Relaxed surfaces of Al2TaLiN4 (Pmn21)

Miller indices refer to the conventional cell with roughly a = 6.4 Å, b = 5.6 Å, c = 5.1 Å. A slab's termination, or an adsorbate's site, needn't be the most stable one. Unless it was free, the lattice is the bulk crystal's, which may come from another functional.

A (110) slab (12 Al, 6 Li, 24 N and 6 Ta atoms), relaxed in r2SCAN:
48
Lattice="5.066 0 0 0 8.5403 0 0 0 26.9492" pbc="T T F"
Li 2.496 7.885 7.489
N 0.552 7.914 7.598
N 3.183 6.097 7.901
Al 4.945 6.331 8.045
N 0.689 2.481 8.62
Ta 0.029 0.657 8.864
N 3.137 0.704 9.03
Al 2.438 2.368 8.968
N 0.593 5.379 9.444
Ta 2.54 5.509 9.544
Al 0.012 3.66 9.916
N 3.216 3.7 9.867
N 0.657 0.173 10.645
Al 2.532 8.531 10.705
N 2.978 6.742 11.029
Li 0.043 6.791 11.045
N 0.469 3.097 11.686
Li 2.598 3.114 11.757
Al 0.008 1.277 12.007
N 3.181 1.163 12.052
Al 2.532 6.194 12.78
N 0.643 6.15 12.892
Ta 0.017 4.348 13.136
N 3.148 4.458 13.274
N 0.615 0.576 13.676
Ta 2.55 0.686 13.813
N 3.176 7.424 14.057
Al 5.065 7.38 14.169
Al 2.541 3.757 14.942
N 0.648 3.871 14.898
Li 0.065 1.92 15.192
N 3.002 1.937 15.263
N 0.445 6.832 15.92
Li 2.576 6.783 15.904
Al 5.065 5.043 16.244
N 3.19 4.861 16.304
Al 2.545 1.374 17.033
N 0.683 1.334 17.082
Ta 0.007 8.065 17.406
N 3.126 8.195 17.505
N 0.604 4.33 17.919
Al 4.971 2.666 17.981
Ta 2.562 4.377 18.085
N 3.222 2.553 18.329
Al 2.412 7.244 18.904
N 0.65 7.477 19.049
N 3.085 5.66 19.351
Li 5.029 5.689 19.46

A (101) slab (12 Al, 6 Li, 24 N and 6 Ta atoms), relaxed in r2SCAN with the first 18 atoms held:
48
Lattice="5.6377 0 0 0 8.1742 0 0 0 26.8272" pbc="T T F"
Li 0.973 2.492 11.426
Li 4.664 6.579 11.426
N 4.511 2.141 11.87
N 1.127 6.228 11.87
Al 3.722 3.794 12.399
Al 1.916 7.881 12.399
N 1.952 3.446 12.946
N 3.685 7.533 12.946
Ta 4.689 0.943 13.388
Ta 0.949 5.03 13.388
N 0.966 0.669 13.734
N 4.672 4.756 13.734
Al 1.916 2.191 14.361
Al 3.722 6.278 14.361
N 3.685 1.739 14.826
N 1.952 5.826 14.826
Li 4.664 3.439 15.401
Li 0.973 7.527 15.401
Li 4.79 1.514 7.589
N 1.009 1.266 8.012
N 4.596 5.263 8.036
Al 1.893 2.616 8.776
Al 3.761 6.622 8.789
N 3.683 2.419 8.931
N 1.988 6.566 8.997
Ta 4.719 4.041 9.388
Ta 0.951 8.132 9.363
N 1.009 3.793 9.835
N 4.657 7.889 9.766
Al 3.727 1.217 10.382
Al 1.911 5.319 10.37
N 1.947 0.796 10.841
N 3.692 4.878 10.847
N 1.133 3.084 15.856
N 4.503 7.16 15.865
Al 3.746 0.632 16.35
Al 1.919 4.721 16.354
N 3.707 4.394 16.943
N 1.955 0.349 16.963
Ta 0.92 1.932 17.418
Ta 4.715 5.994 17.42
N 4.659 1.617 17.676
N 1.022 5.7 17.77
Al 3.529 2.95 18.042
Al 2.141 7.104 18.072
N 1.897 2.821 18.777
N 3.718 6.732 18.799
Li 1.552 4.598 19.303

A (230) slab (28 Al, 14 Li, 56 N and 14 Ta atoms), relaxed in r2SCAN:
112
Lattice="5.066 0 0 0 22.3049 0 0 0 27.9557" pbc="T T F"
N 3.206 3.105 7.488
Li 2.513 4.933 7.487
N 0.571 4.96 7.621
Al 4.952 3.316 7.685
N 0.6 2.068 8.832
Ta 2.563 2.188 8.993
N 3.196 0.412 9.053
Ta 0.039 5.999 9.086
Li 2.499 13.396 9.093
N 0.698 7.844 9.199
N 3.189 11.568 9.174
N 0.552 13.411 9.215
Al 4.931 0.493 9.314
N 3.148 6.022 9.255
Al 4.951 11.764 9.358
Al 2.448 7.665 9.514
N 0.6 10.556 10.541
N 3.222 8.825 10.636
Li 2.523 21.751 10.58
N 2.973 3.176 10.723
Al 0.021 8.769 10.684
Ta 2.546 10.66 10.665
Ta 0.032 14.443 10.691
N 0.509 21.812 10.736
Li 0.038 3.264 10.766
Al 2.538 4.991 10.755
N 0.661 5.204 10.755
N 0.69 16.292 10.812
N 3.18 19.927 10.833
N 3.14 14.458 10.864
Al 4.931 20.129 10.985
Al 2.439 16.1 11.13
N 0.591 18.984 12.201
N 3.183 5.918 12.306
Al 0.012 6.048 12.29
N 0.471 7.899 12.33
N 0.661 13.623 12.339
Al 0.01 17.182 12.317
N 3.212 17.231 12.284
Ta 2.546 19.067 12.346
Ta 0.031 0.502 12.423
Al 2.558 2.366 12.356
Li 2.605 7.895 12.392
Li 0.05 11.644 12.392
N 2.979 11.601 12.358
Al 2.535 13.415 12.36
N 0.657 2.301 12.495
N 3.181 0.579 12.584
N 0.619 5.065 13.814
N 3.181 3.33 13.865
N 3.191 14.314 13.908
Al 0.026 14.438 13.897
N 0.461 16.29 13.934
Al 0.002 3.277 13.981
Ta 2.556 5.147 13.961
Ta 0.023 8.855 13.995
Al 2.535 10.726 13.975
Li 2.588 16.28 13.984
Li 0.055 20.028 13.972
N 2.994 20.017 14.022
N 0.658 21.994 14.047
N 3.152 8.937 14.141
N 0.648 10.673 14.091
Al 2.559 21.869 14.059
N 0.648 13.423 15.372
N 3.19 11.702 15.461
Ta 2.564 13.5 15.533
N 3.194 0.379 15.617
Al 0.002 0.587 15.596
N 0.446 2.401 15.597
Li 2.583 2.359 15.564
Li 0.072 6.108 15.563
N 3.004 6.104 15.626
N 0.65 8.085 15.65
Al 0.025 11.636 15.599
Ta 0.013 17.241 15.61
Al 2.543 19.125 15.639
Al 2.545 7.954 15.666
N 0.679 19.076 15.672
N 3.124 17.323 15.754
Al 4.972 20.207 16.826
Al 2.398 16.178 16.971
N 0.647 16.38 17.123
N 3.223 20.016 17.144
N 0.607 21.849 17.092
N 3.194 8.798 17.201
Al 0.005 9.012 17.201
Li 2.571 10.739 17.19
N 0.44 10.826 17.232
N 3.042 14.496 17.22
Ta 0.013 3.342 17.29
N 0.69 5.177 17.32
Al 2.554 5.233 17.272
Ta 2.565 21.864 17.265
N 3.133 3.447 17.414
Li 5.056 14.556 17.375
Al 4.981 6.337 18.442
Al 2.418 2.239 18.598
Al 2.398 13.509 18.642
N 3.085 0.592 18.74
N 0.615 7.981 18.7
N 0.656 2.434 18.782
N 3.231 6.158 18.757
Li 5.032 0.606 18.862
Ta 2.572 8.003 18.87
N 0.663 13.591 18.903
Ta 0.03 11.815 18.962
N 3.133 11.935 19.124
N 3.104 9.043 20.335
Al 2.419 10.687 20.271
Li 5.046 9.069 20.469
N 0.673 10.897 20.467

A (120) slab (16 Al, 8 Li, 32 N and 8 Ta atoms), relaxed in r2SCAN:
64
Lattice="5.066 0 0 0 14.0141 0 0 0 26.1667" pbc="T T F"
N 3.207 3.568 7.47
Al 4.953 3.752 7.692
Li 2.511 5.381 7.663
N 0.568 5.4 7.807
N 3.199 0.704 8.718
N 0.6 2.376 8.685
Ta 2.564 2.473 8.854
Al 4.934 0.753 8.995
Ta 0.039 6.273 9.376
N 3.147 6.276 9.55
N 0.695 8.1 9.72
Al 2.446 7.876 10.01
Li 2.527 13.57 10.118
N 3.184 11.735 10.167
Al 4.936 11.914 10.339
N 0.512 13.618 10.287
Li 0.041 3.336 10.748
N 2.972 3.258 10.685
Al 2.537 5.056 10.9
N 0.663 5.28 10.93
Al 0.015 8.825 11.31
N 3.215 8.881 11.282
N 0.597 10.632 11.409
Ta 2.552 10.698 11.567
Ta 0.035 0.391 12.083
N 3.184 0.452 12.241
Al 2.559 2.245 12.207
N 0.661 2.172 12.35
N 3.191 5.791 12.553
Al 0.029 5.926 12.564
N 0.46 7.762 12.824
Li 2.593 7.745 12.865
Li 0.06 11.474 13.302
N 2.993 11.457 13.342
Al 2.562 13.293 13.602
N 0.658 13.428 13.613
N 3.194 3.032 13.817
N 0.651 4.753 13.926
Al 0.026 2.96 13.96
Ta 2.568 4.813 14.084
Ta 0.019 8.52 14.6
N 3.13 8.587 14.757
N 0.682 10.337 14.885
Al 2.548 10.394 14.857
N 3.196 13.938 15.236
Al 0.004 0.149 15.266
Li 2.574 1.868 15.419
N 0.439 1.947 15.481
Al 2.403 7.305 15.827
N 3.045 5.6 15.88
Li 5.06 5.649 16.048
N 0.651 7.484 16
Al 4.979 11.343 16.156
N 3.228 11.119 16.447
N 0.614 12.942 16.617
Ta 2.571 12.946 16.791
Al 2.401 4.451 17.172
Ta 0.031 2.731 17.313
N 0.666 4.5 17.448
N 3.133 2.828 17.482
N 3.101 13.819 18.359
Al 2.42 1.453 18.475
Li 5.044 13.838 18.504
N 0.674 1.636 18.696
